Relaxed surfaces of HgSnAs2 (I-42d)

Miller indices refer to the conventional cell with roughly a = 6.1 Å, c = 12.1 Å. A slab's termination, or an adsorbate's site, needn't be the most stable one. Unless it was free, the lattice is the bulk crystal's, which may come from another functional.

A (100) slab (16 As, 8 Hg and 8 Sn atoms), relaxed in r2SCAN+rVV10 with the first 16 atoms held:
32
Lattice="6.1203 0 0 0 11.9982 0 0 0 28.0345" pbc="T T F"
Hg 0 0 11.714
Hg 3.06 3 11.714
Sn 0 5.999 11.714
Sn 3.06 8.999 11.714
As 4.606 4.499 13.244
As 1.53 7.499 13.228
As 4.574 10.498 13.244
As 1.53 1.5 13.26
Sn 3.06 0 14.774
Sn 0 3 14.774
Hg 3.06 5.999 14.774
Hg 0 8.999 14.774
As 4.59 1.5 16.288
As 1.514 4.499 16.304
As 4.59 7.499 16.32
As 1.546 10.498 16.304
As 1.789 1.877 7.353
Sn 5.721 3.082 8.261
Sn 2.534 0.346 9.197
Hg 3.031 5.953 9.728
As 4.801 7.701 10.141
As 1.357 10.25 10.112
As 4.628 1.498 10.187
As 1.234 4.258 10.175
Hg 3.566 3.457 17.694
Hg 5.722 11.512 17.706
Sn 6.092 5.971 17.881
Sn 3.066 8.952 17.863
As 1.849 7.144 19.385
As 4.288 5.025 19.527
As 4.249 10.563 19.601
Hg 6.088 8.834 19.857

A (100) slab (16 As, 8 Hg and 8 Sn atoms), relaxed in r2SCAN+rVV10 with the first 16 atoms held:
32
Lattice="6.1203 0 0 0 11.9982 0 0 0 28.0345" pbc="T T F"
Hg 0 0 11.714
Hg 3.06 3 11.714
Sn 0 5.999 11.714
Sn 3.06 8.999 11.714
As 4.606 4.499 13.244
As 1.53 7.499 13.228
As 4.574 10.498 13.244
As 1.53 1.5 13.26
Sn 3.06 0 14.774
Sn 0 3 14.774
Hg 3.06 5.999 14.774
Hg 0 8.999 14.774
As 4.59 1.5 16.288
As 1.514 4.499 16.304
As 4.59 7.499 16.32
As 1.546 10.498 16.304
As 1.723 1.825 7.32
Sn 5.709 3.11 8.256
Sn 2.534 0.365 9.2
Hg 3.03 5.955 9.72
As 4.801 7.701 10.139
As 1.366 10.258 10.107
As 4.635 1.508 10.181
As 1.235 4.259 10.176
Hg 3.56 3.46 17.695
Hg 5.72 11.511 17.706
Sn 6.095 5.973 17.88
Sn 3.064 8.952 17.864
As 1.843 7.15 19.389
As 4.302 5.017 19.53
As 4.243 10.564 19.602
Hg 6.079 8.835 19.853
